Relaxed point defects in ZnGaAlS4 (I-4)

Each is one defect in a periodic cell, named by the atoms that it adds and removes. Nearby atoms may have rearranged, and its site needn't be the most stable one. Unless it was free, the lattice is the bulk crystal's, which may come from another functional.

One S vacancy (Al8Ga8S31Zn8, charge +2), relaxed in r2SCAN:
55
Lattice="-10.6228 0 0 0 -10.6228 0 -5.3114 -5.3114 10.3831" pbc="T T T"
Zn -10.547 -5.325 0.047
Zn -5.325 -5.266 0.03
Al -2.682 -2.645 0.027
Al -2.652 -8.033 0.053
S -9.224 -9.295 1.333
S -6.681 -6.657 1.325
S -1.379 -6.656 1.328
S -9.166 -3.996 1.341
S -1.355 -1.357 1.327
S -6.689 -1.334 1.333
S -3.927 -9.333 1.36
S -3.926 -3.964 1.363
Ga -10.601 -7.977 2.538
Ga -10.611 -2.727 2.53
Ga -5.287 -7.967 2.561
Ga -5.322 -2.638 2.599
S -9.346 -11.879 3.806
S -6.654 -9.327 3.836
S -12.004 -9.24 3.85
S -9.381 -6.552 3.842
S -4.021 -6.553 3.845
S -4.012 -11.88 3.88
S -11.953 -4.027 3.852
S -6.631 -4.012 3.88
Al -11.08 -10.962 4.795
Zn -7.652 -7.555 4.853
Al -5.298 -10.557 5.187
Zn -2.731 -7.888 5.237
Al -10.67 -5.292 5.216
Al -5.283 -5.255 5.206
Zn -8.058 -2.701 5.174
Zn -2.71 -2.695 5.2
S -6.679 -11.869 6.44
S -11.902 -6.632 6.541
S -9.376 -4.001 6.547
S -11.896 -11.962 6.554
S -4.051 -9.288 6.555
S -6.542 -6.594 6.556
S -4.029 -3.987 6.574
Ga -13.298 -10.603 7.802
Ga -13.26 -5.313 7.816
Ga -7.985 -5.304 7.801
Ga -7.613 -10.915 8.185
S -14.595 -12.011 9.04
S -11.928 -9.239 9.006
S -14.581 -6.703 9.049
S -9.281 -6.736 9.014
S -6.659 -14.551 9.05
S -11.941 -14.545 9.05
S -9.285 -12.032 9.086
S -6.587 -9.191 9.072
Al -13.266 -13.286 10.375
Al -13.24 -7.964 10.363
Zn -15.915 -5.314 10.361
Zn -10.617 -5.337 10.357

One S vacancy (Al8Ga8S31Zn8, charge -2), relaxed in r2SCAN:
55
Lattice="-10.6228 0 0 0 -10.6228 0 -5.3114 -5.3114 10.3831" pbc="T T T"
Al -7.959 -7.958 0.012
Al -2.678 -8.03 0.02
Al -7.94 -2.66 0.002
Zn -5.275 -0.006 0.013
Zn -5.278 -5.383 0.052
S -9.275 -9.238 1.326
S -1.389 -6.663 1.274
S -9.295 -3.926 1.282
S -3.921 -3.949 1.343
S -6.662 -1.359 1.341
S -1.363 -1.36 1.307
S -3.88 -9.365 1.407
S -6.681 -6.706 1.394
Ga -5.279 -8.032 2.637
Ga -10.669 -7.908 2.615
Ga -5.276 -2.656 2.636
Ga -10.584 -2.585 2.648
S -9.325 -6.457 3.744
S -9.244 -11.857 3.889
S -3.991 -11.886 3.9
S -11.85 -9.352 3.908
S -6.591 -9.359 3.885
S -3.975 -6.599 3.864
S -11.937 -3.961 3.883
S -6.603 -4.049 3.855
Zn -8.453 -8.29 5.073
Zn -7.903 -13.241 5.194
Al -5.341 -10.64 5.247
Zn -13.255 -8.015 5.169
Al -5.333 -5.364 5.2
Al -10.604 -5.274 5.155
Zn -13.18 -13.149 5.254
Al -10.108 -10.192 5.342
S -6.715 -6.687 6.399
S -11.757 -11.728 6.463
S -4.014 -9.312 6.549
S -11.875 -6.605 6.494
S -9.325 -3.994 6.51
S -4 -4.024 6.499
S -6.598 -11.921 6.564
Ga -8.486 -10.644 7.525
Ga -7.952 -5.355 7.737
Ga -13.202 -10.61 7.767
Ga -13.262 -5.317 7.782
S -6.836 -9.333 8.95
S -6.662 -14.589 9.033
S -14.541 -11.972 9.047
S -14.568 -6.702 9.042
S -9.28 -6.705 9.035
S -11.966 -14.568 9.067
S -11.91 -9.249 9.089
S -9.388 -12.181 9.177
Zn -5.399 -10.575 10.262
Al -7.939 -8.007 10.338
Zn -5.303 -5.311 10.367

One S vacancy (Al8Ga8S31Zn8, charge -3, atomic moments summing to 0.5 μB), relaxed in r2SCAN:
55
Lattice="-10.6228 0 0 0 -10.6228 0 -5.3114 -5.3114 10.3831" pbc="T T T"
Zn -10.633 -10.63 0.026
Al -7.95 -7.965 0.014
S -9.256 -9.25 1.338
S -1.37 -6.666 1.303
S -9.186 -3.992 1.346
S -3.931 -3.945 1.316
S -6.653 -1.358 1.304
S -3.882 -9.323 1.371
S -6.67 -6.681 1.358
S -1.364 -1.347 1.385
Ga -5.292 -8.017 2.622
Ga -10.666 -7.939 2.632
Ga -10.579 -2.678 2.612
Ga -5.286 -2.658 2.609
S -9.305 -11.931 3.838
S -11.977 -9.364 3.814
S -4.013 -11.902 3.891
S -6.603 -9.341 3.856
S -9.316 -6.591 3.862
S -3.991 -6.577 3.856
S -11.939 -4.037 3.871
S -6.601 -4.014 3.878
Zn -13.228 -13.22 5.217
Zn -7.93 -13.202 5.222
Al -5.38 -10.634 5.216
Al -10.342 -10.352 5.223
Zn -2.652 -8 5.156
Al -10.593 -5.315 5.17
Al -5.326 -5.331 5.213
Zn -8.517 -8.545 5.259
S -11.841 -11.843 6.446
S -6.734 -11.767 6.54
S -4.023 -9.326 6.519
S -11.889 -6.628 6.51
S -6.616 -6.631 6.453
S -9.328 -4.012 6.514
S -3.996 -4.016 6.516
Ga -8.475 -10.067 7.438
Ga -13.24 -10.653 7.738
Ga -7.903 -5.336 7.737
Ga -13.26 -5.321 7.794
S -14.55 -12.008 9.046
S -11.941 -9.28 9.049
S -9.219 -6.695 9.05
S -11.953 -14.566 9.062
S -6.645 -14.572 9.059
S -9.274 -12.071 9.078
S -6.581 -9.213 9.112
S -14.563 -6.694 9.071
Al -8.001 -13.277 10.367
Zn -10.549 -10.72 10.356
Zn -5.32 -10.604 10.358
Al -13.247 -8.001 10.378
Al -7.875 -7.995 10.375
Zn -10.555 -5.311 10.375

One Zn vacancy (Al8Ga8S32Zn7, charge -2), relaxed in r2SCAN:
55
Lattice="-10.6228 0 0 0 -10.6228 0 -5.3114 -5.3114 10.3831" pbc="T T T"
Al -7.999 -8.01 0.045
Al -2.626 -2.619 0.043
S -9.243 -9.289 1.313
S -3.94 -9.256 1.329
S -6.68 -6.652 1.323
S -1.383 -6.661 1.322
S -9.24 -3.963 1.322
S -3.942 -3.974 1.328
S -6.68 -1.365 1.324
S -1.384 -1.335 1.308
Ga -10.558 -7.991 2.516
Ga -10.692 -2.631 2.512
Ga -5.314 -7.959 2.589
Ga -5.315 -2.667 2.587
S -9.336 -11.925 3.839
S -11.914 -9.323 3.842
S -4.007 -11.912 3.866
S -6.62 -9.341 3.866
S -9.319 -6.576 3.859
S -4.012 -6.588 3.877
S -11.931 -4.05 3.855
S -6.62 -4.035 3.879
Al -10.624 -10.625 5.153
Al -5.312 -10.626 5.189
Zn -13.248 -7.962 5.186
Zn -7.975 -7.942 5.182
Al -10.625 -5.312 5.191
Al -5.314 -5.313 5.224
Zn -13.272 -2.688 5.184
Zn -8.005 -2.663 5.19
S -11.909 -11.916 6.504
S -6.606 -11.926 6.513
S -9.34 -9.332 6.502
S -4.02 -9.324 6.51
S -11.896 -6.61 6.525
S -6.618 -6.601 6.535
S -9.352 -4.017 6.527
S -4.007 -4.027 6.534
Ga -13.274 -10.622 7.806
Ga -7.98 -10.631 7.805
Ga -13.316 -5.381 7.872
Ga -7.943 -5.256 7.874
S -11.97 -14.548 9.049
S -6.676 -9.248 9.049
S -6.634 -14.568 9.076
S -14.577 -12.003 9.054
S -9.292 -12.004 9.058
S -11.96 -9.246 9.054
S -14.622 -6.69 9.078
S -9.289 -6.707 9.052
Al -7.923 -13.318 10.33
Al -13.323 -7.932 10.33
Zn -10.623 -10.621 10.378
Zn -5.313 -10.623 10.379
Zn -10.622 -5.309 10.372

One Ga vacancy (Al8Ga7S32Zn8, charge -3), relaxed in r2SCAN:
55
Lattice="-10.6228 0 0 0 -10.6228 0 -5.3114 -5.3114 10.3831" pbc="T T T"
Al -8.019 -8.061 0.039
Al -2.599 -7.874 0.043
Zn -10.517 -10.505 0.061
Zn -0.105 -5.419 0.064
S -3.95 -9.253 1.304
S -6.674 -6.679 1.302
S -9.268 -3.953 1.301
S -3.937 -3.959 1.323
S -6.687 -1.354 1.325
S -1.35 -1.35 1.299
S -9.207 -9.265 1.36
S -1.406 -6.671 1.359
Ga -5.313 -7.964 2.598
Ga -10.623 -2.652 2.601
Ga -5.312 -2.655 2.599
S -11.929 -9.384 3.826
S -9.324 -6.541 3.826
S -9.33 -11.908 3.886
S -4.008 -11.895 3.865
S -6.624 -9.323 3.885
S -4.004 -6.604 3.885
S -11.917 -4.02 3.885
S -6.621 -4.031 3.868
Al -10.719 -10.568 5.145
Zn -13.168 -8.065 5.114
Zn -8.083 -7.858 5.115
Al -10.531 -5.36 5.149
Zn -13.244 -13.257 5.198
Al -5.311 -10.595 5.196
Al -5.313 -5.331 5.196
Zn -8.003 -2.667 5.207
S -6.595 -11.919 6.512
S -9.343 -9.327 6.495
S -4.031 -9.314 6.54
S -11.902 -6.604 6.501
S -6.593 -6.614 6.539
S -4.023 -4.01 6.51
S -11.888 -11.943 6.571
S -9.358 -3.987 6.572
Ga -13.298 -10.647 7.801
Ga -7.991 -10.602 7.777
Ga -13.256 -5.329 7.78
Ga -7.954 -5.29 7.801
S -11.951 -14.542 9.003
S -9.29 -12.014 9.005
S -6.658 -9.24 9.03
S -14.592 -6.693 9.03
S -6.671 -14.554 9.07
S -14.578 -12.002 9.074
S -11.973 -9.246 9.057
S -9.275 -6.69 9.061
Zn -10.637 -15.904 10.366
Zn -10.61 -10.658 10.363
Al -13.3 -7.963 10.372
Al -7.943 -7.97 10.376

One Ga vacancy (Al8Ga7S32Zn8, charge -2, atomic moments summing to 0.6 μB), relaxed in r2SCAN:
55
Lattice="-10.6228 0 0 0 -10.6228 0 -5.3114 -5.3114 10.3831" pbc="T T T"
Zn -10.53 -10.512 0.049
Al -8.012 -8.043 0.029
Al -2.603 -7.889 0.034
Zn -0.09 -5.42 0.055
S -9.204 -9.266 1.329
S -3.94 -9.258 1.323
S -6.684 -6.67 1.32
S -1.41 -6.668 1.338
S -9.266 -3.968 1.329
S -3.93 -3.966 1.314
S -6.693 -1.347 1.317
S -1.357 -1.336 1.326
Ga -5.312 -7.961 2.593
Ga -10.625 -2.651 2.601
Ga -5.313 -2.658 2.563
S -4.006 -11.897 3.848
S -9.323 -11.883 3.868
S -6.627 -9.336 3.869
S -11.627 -9.035 3.874
S -9.621 -6.895 3.879
S -3.997 -6.593 3.876
S -11.927 -4.039 3.872
S -6.627 -4.03 3.853
Zn -7.985 -13.263 5.182
Al -5.315 -10.61 5.182
Al -10.624 -10.534 5.173
Zn -13.2 -7.999 5.162
Zn -8.041 -7.933 5.162
Al -10.626 -5.394 5.174
Al -5.31 -5.317 5.183
Zn -13.268 -2.659 5.181
S -11.911 -11.883 6.48
S -6.586 -11.925 6.517
S -4.008 -9.317 6.494
S -6.616 -6.611 6.496
S -9.338 -4.045 6.479
S -4.037 -4.003 6.518
S -9.309 -9.33 6.569
S -11.937 -6.599 6.572
Ga -13.286 -10.626 7.805
Ga -7.958 -10.629 7.825
Ga -13.293 -5.303 7.831
Ga -7.964 -5.303 7.803
S -11.941 -14.521 9
S -9.301 -12.038 8.998
S -6.634 -9.229 9.038
S -14.619 -6.707 9.039
S -6.674 -14.558 9.05
S -14.573 -11.995 9.052
S -11.966 -9.237 9.061
S -9.28 -6.695 9.061
Zn -10.633 -15.898 10.366
Zn -10.609 -10.665 10.359
Al -13.306 -7.97 10.38
Al -7.937 -7.964 10.38

One Al vacancy (Al7Ga8S32Zn8, charge -3), relaxed in r2SCAN:
55
Lattice="-10.6228 0 0 0 -10.6228 0 -5.3114 -5.3114 10.3831" pbc="T T T"
Al -8.007 -7.959 0.003
Zn -0.003 -5.31 0.001
Al -2.621 -2.665 0.002
Zn -10.624 -10.622 0.057
S -3.943 -9.252 1.31
S -6.675 -6.666 1.311
S -1.376 -6.641 1.321
S -9.246 -3.982 1.319
S -3.959 -3.961 1.303
S -6.678 -1.375 1.307
S -1.354 -1.389 1.349
S -9.273 -9.233 1.352
Ga -5.31 -7.963 2.612
Ga -5.318 -2.665 2.615
Ga -10.732 -8.007 2.703
Ga -10.525 -2.621 2.699
S -9.312 -11.86 3.839
S -4.005 -11.918 3.856
S -11.94 -9.39 3.853
S -6.624 -9.33 3.857
S -9.317 -6.577 3.858
S -4.007 -6.585 3.869
S -11.934 -4.048 3.862
S -6.626 -4.04 3.872
Zn -8.048 -13.179 5.105
Zn -13.214 -8.068 5.108
Al -5.314 -10.625 5.181
Al -10.624 -5.314 5.19
Al -5.312 -5.312 5.186
Zn -13.188 -13.215 5.263
Zn -8.059 -8.026 5.266
S -11.876 -11.961 6.548
S -6.592 -11.919 6.512
S -9.371 -9.288 6.542
S -4.042 -9.328 6.515
S -11.919 -6.616 6.52
S -6.586 -6.608 6.514
S -9.332 -4.007 6.519
S -4.038 -4.012 6.51
Ga -13.248 -10.736 7.687
Ga -8.01 -10.516 7.692
Ga -13.284 -5.309 7.773
Ga -7.965 -5.309 7.774
S -9.245 -11.984 9.029
S -12.013 -9.267 9.023
S -11.993 -14.561 9.07
S -6.659 -14.565 9.068
S -14.62 -12.004 9.066
S -6.636 -9.243 9.064
S -14.589 -6.676 9.07
S -9.257 -6.68 9.072
Zn -10.633 -10.628 10.311
Al -7.958 -13.242 10.376
Al -13.288 -8.005 10.373
Zn -10.626 -5.309 10.377

One Al vacancy (Al7Ga8S32Zn8, charge -2, atomic moments summing to 0.6 μB), relaxed in r2SCAN:
55
Lattice="-10.6228 0 0 0 -10.6228 0 -5.3114 -5.3114 10.3831" pbc="T T T"
Zn -10.625 -10.622 0.036
Al -8.004 -7.961 0.002
Al -2.626 -2.66 0.009
Zn -5.319 0.001 0
S -3.935 -9.258 1.317
S -9.271 -9.247 1.349
S -6.682 -6.666 1.312
S -1.373 -6.651 1.324
S -9.256 -3.963 1.33
S -3.95 -3.961 1.31
S -6.696 -1.368 1.322
S -1.358 -1.368 1.353
Ga -5.314 -7.963 2.603
Ga -5.315 -2.664 2.606
Ga -10.697 -7.992 2.691
Ga -10.559 -2.62 2.696
S -9.309 -11.867 3.884
S -4.007 -11.913 3.855
S -11.887 -9.372 3.915
S -6.627 -9.332 3.856
S -9.309 -6.565 3.859
S -4.007 -6.585 3.86
S -11.94 -4.041 3.869
S -6.621 -4.047 3.861
Zn -8.012 -13.228 5.122
Zn -13.231 -8.036 5.114
Al -5.312 -10.62 5.182
Zn -8.03 -8.003 5.244
Al -10.625 -5.311 5.193
Al -5.312 -5.317 5.19
Zn -13.231 -13.235 5.259
S -11.885 -11.958 6.518
S -6.585 -11.93 6.507
S -9.376 -9.325 6.474
S -4.039 -9.317 6.511
S -11.919 -6.614 6.521
S -6.588 -6.615 6.521
S -9.334 -4.006 6.524
S -4.046 -4.015 6.522
Ga -13.247 -10.704 7.691
Ga -8.004 -10.55 7.688
Ga -13.285 -5.312 7.782
Ga -7.968 -5.313 7.783
S -9.258 -11.981 9.025
S -11.993 -9.261 9.021
S -11.987 -14.557 9.066
S -6.666 -14.563 9.065
S -14.604 -11.992 9.059
S -6.658 -9.247 9.052
S -14.589 -6.685 9.067
S -9.272 -6.698 9.063
Zn -10.632 -10.627 10.328
Al -7.965 -13.244 10.372
Zn -5.319 -10.616 10.381
Al -13.284 -8.004 10.37

One interstitial S atom (Al8Ga8S33Zn8, charge -2), loosely relaxed in r2SCAN:
57
Lattice="-10.6228 0 0 0 -10.6228 0 -5.3114 -5.3114 10.3831" pbc="T T T"
Zn -5.246 -10.556 0.028
Al -7.923 -8.002 0.042
Al -2.61 -7.919 0.033
Zn -5.318 -5.268 0.025
Zn -0.113 -10.636 0.089
Al -7.929 -2.74 0.148
S -0.513 -3.493 0.284
Zn -10.091 -5.445 0.425
S -3.885 -3.891 1.225
S -6.616 -1.285 1.339
S -9.227 -9.293 1.36
S -3.928 -9.188 1.382
S -6.656 -6.685 1.37
S -1.278 -6.692 1.381
S -1.692 -0.995 1.414
S -8.61 -4.138 1.721
Ga -10.787 -2.717 2.341
Ga -5.213 -2.606 2.536
Ga -10.626 -8.04 2.667
Ga -5.305 -7.939 2.68
S -9.459 -11.973 3.693
S -12.084 -9.358 3.808
S -3.989 -11.878 3.925
S -6.621 -9.318 3.95
S -3.965 -6.567 3.912
S -11.986 -4.061 3.854
S -6.445 -3.978 3.874
S -9.339 -6.676 3.966
Al -10.797 -10.75 5.016
Zn -8.028 -2.67 4.991
Al -10.664 -5.303 5.178
Al -5.231 -5.233 5.231
Zn -2.672 -2.711 5.209
Al -5.348 -10.652 5.254
Zn -13.279 -7.978 5.251
Zn -7.988 -8.053 5.409
S -9.625 -9.448 6.343
S -6.718 -11.999 6.432
S -9.366 -3.949 6.442
S -11.938 -11.989 6.526
S -6.603 -6.455 6.48
S -4.032 -9.345 6.573
S -11.909 -6.61 6.56
S -3.994 -3.995 6.631
Ga -8.193 -10.693 7.619
Ga -13.247 -10.631 7.82
Ga -7.988 -5.197 7.775
Ga -13.265 -5.344 7.898
S -7.084 -8.95 8.218
S -6.642 -14.475 9.041
S -11.949 -9.221 9.037
S -9.3 -6.56 9.014
S -11.928 -14.533 9.068
S -14.544 -12.028 9.101
S -9.312 -12.021 9.103
S -14.553 -6.691 9.191
Al -7.828 -7.909 10.216

One interstitial S atom (Al8Ga8S33Zn8, charge -1, atomic moments summing to 0.7 μB), loosely relaxed in r2SCAN:
57
Lattice="-10.6228 0 0 0 -10.6228 0 -5.3114 -5.3114 10.3831" pbc="T T T"
Zn -5.279 -10.552 0.035
Al -7.917 -8.002 0.041
Al -2.621 -7.955 0.023
Zn -5.302 -5.269 0.023
S -0.512 -3.567 0.045
Zn -0.063 -10.619 0.053
Al -7.938 -2.695 0.106
Zn -10.166 -5.536 0.412
S -3.889 -3.903 1.279
S -6.633 -1.3 1.348
S -9.225 -9.293 1.362
S -3.925 -9.217 1.386
S -6.661 -6.661 1.367
S -1.32 -6.714 1.394
S -1.568 -1.057 1.447
S -8.771 -4.056 1.7
Ga -10.721 -2.718 2.337
Ga -5.244 -2.615 2.575
Ga -10.639 -8.056 2.666
Ga -5.3 -7.939 2.67
S -9.423 -11.948 3.744
S -11.966 -4.049 3.81
S -3.989 -11.873 3.908
S -12.056 -9.358 3.861
S -6.625 -9.327 3.916
S -9.346 -6.641 3.904
S -3.97 -6.566 3.905
S -6.501 -3.994 3.879
Zn -8.028 -2.655 5.045
Al -10.737 -10.716 5.074
Al -5.338 -10.639 5.237
Al -10.659 -5.291 5.163
Al -5.256 -5.257 5.226
Zn -13.267 -2.69 5.179
Zn -13.288 -7.96 5.264
Zn -8.005 -7.997 5.275
S -9.521 -9.401 6.393
S -11.925 -11.968 6.536
S -6.671 -11.993 6.464
S -11.893 -6.597 6.549
S -6.626 -6.507 6.484
S -9.369 -3.961 6.462
S -4.049 -9.337 6.581
S -3.993 -3.987 6.586
Ga -8.157 -10.737 7.651
Ga -13.26 -10.631 7.821
Ga -8 -5.225 7.784
Ga -13.252 -5.31 7.862
S -7.104 -8.951 8.387
S -6.639 -14.499 9.035
S -11.92 -14.52 9.061
S -14.546 -12.05 9.094
S -9.318 -12.038 9.101
S -11.961 -9.227 9.058
S -14.548 -6.669 9.142
S -9.31 -6.569 9.057
Al -7.897 -7.87 10.33

One interstitial Zn atom (Al8Ga8S32Zn9, charge +2), loosely relaxed in r2SCAN:
57
Lattice="-10.6228 0 0 0 -10.6228 0 -5.3114 -5.3114 10.3831" pbc="T T T"
S -9.24 -9.287 1.331
S -3.914 -9.288 1.34
S -6.708 -6.652 1.346
S -1.324 -6.701 1.283
S -9.231 -3.973 1.342
S -3.994 -3.925 1.277
S -6.683 -1.335 1.324
S -1.39 -1.33 1.334
Ga -5.364 -8.03 2.54
Ga -10.575 -2.599 2.539
Zn -2.659 -5.311 2.586
Ga -10.563 -8.026 2.662
Ga -5.37 -2.599 2.663
S -3.987 -11.875 3.849
S -11.948 -9.369 3.849
S -9.303 -11.9 3.862
S -6.637 -9.35 3.863
S -9.298 -6.573 3.853
S -4.034 -6.638 3.911
S -11.905 -3.987 3.915
S -6.642 -4.048 3.855
Zn -7.976 -13.279 5.207
Al -10.618 -10.63 5.196
Al -5.314 -10.615 5.198
Zn -7.967 -7.972 5.201
Al -10.58 -5.361 5.25
Al -5.354 -5.263 5.247
Zn -2.712 -13.202 5.263
Zn -13.216 -8.037 5.26
S -11.887 -11.928 6.547
S -6.584 -11.936 6.523
S -9.353 -9.308 6.525
S -4.041 -9.311 6.541
S -11.902 -6.627 6.547
S -6.586 -6.628 6.537
S -9.354 -3.996 6.543
S -4.029 -3.997 6.54
Ga -13.281 -10.621 7.798
Ga -7.969 -10.621 7.766
Ga -13.281 -5.312 7.818
Ga -7.967 -5.31 7.792
S -11.959 -14.544 9.047
S -6.644 -14.542 9.03
S -14.597 -12.021 9.034
S -9.288 -11.997 9.036
S -11.965 -9.223 9.033
S -6.65 -9.244 9.036
S -14.603 -6.701 9.049
S -9.29 -6.698 9.034
Al -8.014 -13.322 10.322
Zn -10.706 -10.681 10.309
Zn -15.865 -10.57 10.311
Al -7.921 -7.922 10.325
Al -13.283 -13.284 10.375
Al -13.275 -7.96 10.377
Zn -10.619 -5.307 10.363
Zn -5.308 -5.302 10.362

One interstitial Zn atom (Al8Ga8S32Zn9, charge +1, atomic moments summing to 0.6 μB), relaxed in r2SCAN:
57
Lattice="-10.6228 0 0 0 -10.6228 0 -5.3114 -5.3114 10.3831" pbc="T T T"
S -9.262 -9.272 1.311
S -3.9 -9.328 1.293
S -6.713 -6.676 1.337
S -1.333 -6.691 1.274
S -9.187 -3.986 1.305
S -3.992 -3.919 1.269
S -6.668 -1.355 1.289
S -1.378 -1.331 1.331
Ga -5.39 -8.112 2.602
Zn -2.667 -5.304 2.609
Ga -10.499 -2.575 2.595
Ga -10.579 -8.013 2.653
Ga -5.366 -2.599 2.658
S -4.01 -11.867 3.864
S -9.204 -11.768 3.881
S -6.774 -9.46 3.892
S -11.941 -9.356 3.865
S -9.312 -6.574 3.861
S -4.021 -6.61 3.92
S -11.928 -3.999 3.923
S -6.642 -4.024 3.871
Zn -7.975 -13.227 5.216
Zn -2.728 -13.229 5.249
Al -10.584 -10.594 5.213
Al -5.371 -10.63 5.209
Zn -7.985 -7.985 5.218
Al -10.613 -5.36 5.244
Al -5.318 -5.238 5.235
Zn -13.234 -8.01 5.253
S -11.886 -11.932 6.506
S -4.055 -9.318 6.516
S -6.577 -6.61 6.505
S -9.353 -3.994 6.516
S -6.577 -11.949 6.595
S -9.374 -9.275 6.6
S -11.904 -6.631 6.572
S -4.056 -3.964 6.589
Ga -13.277 -10.627 7.764
Ga -7.973 -10.612 7.797
Ga -13.293 -5.306 7.816
Ga -7.964 -5.309 7.771
S -11.964 -14.544 9.037
S -6.632 -14.548 9.006
S -14.588 -12.026 9.006
S -9.287 -12.009 9.044
S -11.949 -9.243 9.002
S -14.602 -6.707 9.041
S -9.278 -6.709 9.01
S -6.638 -9.242 9.051
Al -8.011 -13.347 10.318
Zn -10.715 -10.705 10.318
Zn -15.831 -10.566 10.306
Al -13.263 -7.985 10.346
Al -7.906 -7.909 10.333
Zn -10.604 -5.311 10.335
Al -13.28 -13.276 10.368
Zn -5.323 -5.319 10.359

One interstitial Ga atom (Al8Ga9S32Zn8, charge +3), relaxed in r2SCAN:
57
Lattice="-10.6228 0 0 0 -10.6228 0 -5.3114 -5.3114 10.3831" pbc="T T T"
S -9.245 -9.256 1.315
S -3.884 -9.293 1.321
S -1.324 -6.651 1.273
S -6.711 -6.616 1.321
S -9.183 -3.966 1.332
S -3.952 -3.928 1.273
S -6.657 -1.324 1.312
S -1.391 -1.29 1.319
Ga -5.355 -8.016 2.457
Ga -10.542 -2.562 2.46
Ga -2.637 -5.293 2.575
Ga -10.532 -8.015 2.682
Ga -5.37 -2.563 2.68
S -9.313 -11.903 3.84
S -3.971 -11.842 3.829
S -11.928 -9.363 3.829
S -6.586 -9.298 3.836
S -9.27 -6.542 3.83
S -6.628 -4.038 3.829
S -4.003 -6.602 3.882
S -11.893 -3.981 3.879
Zn -7.958 -13.259 5.176
Al -10.603 -10.621 5.19
Al -5.299 -10.586 5.187
Zn -7.937 -7.945 5.176
Zn -2.733 -13.16 5.269
Zn -13.164 -8.05 5.271
Al -10.552 -5.378 5.256
Al -5.347 -5.206 5.255
S -11.871 -11.932 6.53
S -6.56 -11.928 6.495
S -9.337 -9.275 6.491
S -4.035 -9.268 6.524
S -11.88 -6.625 6.548
S -6.552 -6.611 6.515
S -9.351 -3.968 6.511
S -4.013 -3.964 6.545
Ga -7.949 -10.6 7.714
Ga -13.269 -10.6 7.761
Ga -13.257 -5.294 7.809
Ga -7.952 -5.287 7.757
S -11.945 -14.525 9.041
S -6.639 -14.518 9.018
S -14.587 -11.989 9.011
S -9.268 -11.974 8.99
S -11.947 -9.211 9.009
S -6.629 -9.226 8.992
S -14.579 -6.678 9.038
S -9.262 -6.681 9.016
Zn -10.712 -10.7 10.25
Zn -5.296 -15.906 10.344
Al -8.034 -13.311 10.286
Zn -15.81 -10.496 10.261
Al -7.869 -7.892 10.284
Zn -10.605 -5.299 10.345
Al -13.28 -13.262 10.354
Al -13.247 -7.942 10.356

One interstitial Ga atom (Al8Ga9S32Zn8, charge +1), relaxed in r2SCAN:
57
Lattice="-10.6228 0 0 0 -10.6228 0 -5.3114 -5.3114 10.3831" pbc="T T T"
Zn -5.329 -5.298 0.016
Al -2.667 -2.638 0.013
S -1.24 -6.767 1.08
S -9.217 -9.318 1.277
S -3.959 -9.259 1.317
S -6.751 -6.643 1.31
S -9.248 -3.92 1.323
S -6.685 -1.339 1.332
S -1.396 -1.276 1.306
S -3.914 -3.98 1.379
Ga -5.462 -8.047 2.518
Ga -10.539 -2.478 2.524
Ga -10.547 -8.036 2.595
Ga -5.324 -2.644 2.614
Ga -1.97 -6.048 3.336
S -9.231 -11.804 3.844
S -4.025 -11.847 3.842
S -11.94 -9.37 3.835
S -6.703 -9.405 3.842
S -9.275 -6.574 3.806
S -6.671 -4.006 3.851
S -4.252 -6.73 3.97
S -11.815 -3.73 3.96
Zn -8.002 -13.257 5.211
Al -10.602 -10.609 5.185
Al -5.348 -10.615 5.198
Zn -7.964 -7.961 5.173
Al -10.636 -5.353 5.162
Al -5.427 -5.253 5.24
Zn -2.738 -13.135 5.254
Zn -13.233 -8.04 5.278
S -11.88 -11.901 6.537
S -6.609 -11.924 6.545
S -9.358 -9.275 6.522
S -4.05 -9.329 6.548
S -6.615 -6.632 6.547
S -9.371 -4.036 6.504
S -4.033 -4.003 6.493
S -11.895 -6.621 6.577
Ga -13.248 -10.601 7.8
Ga -7.992 -10.599 7.779
Ga -8.029 -5.357 7.785
Ga -13.287 -5.299 7.793
S -6.704 -14.567 8.979
S -11.961 -14.529 9.011
S -14.592 -11.984 9.006
S -9.334 -11.971 9.024
S -6.69 -9.191 9.022
S -14.602 -6.689 9.024
S -11.952 -9.214 9.059
S -9.332 -6.72 9.068
Zn -15.862 -10.496 10.25
Al -13.294 -13.274 10.332
Al -8.048 -13.32 10.271
Zn -5.336 -5.29 10.308
Al -13.268 -7.935 10.365
Zn -10.655 -5.306 10.358

One interstitial Ga atom (Al8Ga9S32Zn8, charge +2, atomic moments summing to 0.7 μB), relaxed in r2SCAN:
57
Lattice="-10.6228 0 0 0 -10.6228 0 -5.3114 -5.3114 10.3831" pbc="T T T"
S -1.23 -6.752 1.158
S -3.995 -3.877 1.247
S -9.198 -9.288 1.303
S -3.914 -9.27 1.319
S -6.716 -6.637 1.315
S -9.193 -3.937 1.316
S -6.681 -1.313 1.312
S -1.368 -1.297 1.322
Ga -5.41 -8.047 2.509
Ga -10.502 -2.525 2.509
Ga -10.528 -8.027 2.626
Ga -2.584 -5.333 2.638
Ga -5.363 -2.573 2.652
S -9.238 -11.824 3.835
S -3.982 -11.843 3.831
S -11.925 -9.352 3.82
S -6.662 -9.379 3.836
S -9.284 -6.55 3.816
S -6.642 -4.021 3.837
S -4.142 -6.713 3.951
S -11.779 -3.83 3.967
Zn -7.955 -13.235 5.192
Al -10.589 -10.599 5.178
Al -5.31 -10.595 5.188
Zn -13.208 -8.041 5.237
Zn -7.955 -7.954 5.165
Al -10.536 -5.322 5.23
Al -5.379 -5.252 5.236
Zn -2.706 -13.144 5.258
S -11.855 -11.901 6.529
S -6.566 -11.912 6.53
S -9.335 -9.276 6.516
S -4.028 -9.297 6.529
S -11.898 -6.59 6.484
S -6.587 -6.625 6.524
S -9.315 -3.97 6.53
S -4.014 -3.984 6.49
Ga -13.247 -10.595 7.771
Ga -7.959 -10.595 7.759
Ga -13.267 -5.29 7.781
Ga -7.958 -5.309 7.778
S -11.94 -14.53 9.012
S -6.628 -14.548 9.002
S -14.571 -11.991 8.995
S -9.278 -11.977 9.025
S -11.933 -9.199 9.008
S -6.637 -9.214 9.023
S -14.584 -6.679 9.017
S -9.288 -6.682 9.024
Zn -15.912 -15.911 10.344
Al -13.272 -13.27 10.334
Al -8.004 -13.331 10.28
Zn -10.697 -10.667 10.294
Zn -15.813 -10.519 10.264
Al -13.246 -7.934 10.34
Al -7.904 -7.889 10.313
Zn -10.616 -5.294 10.35
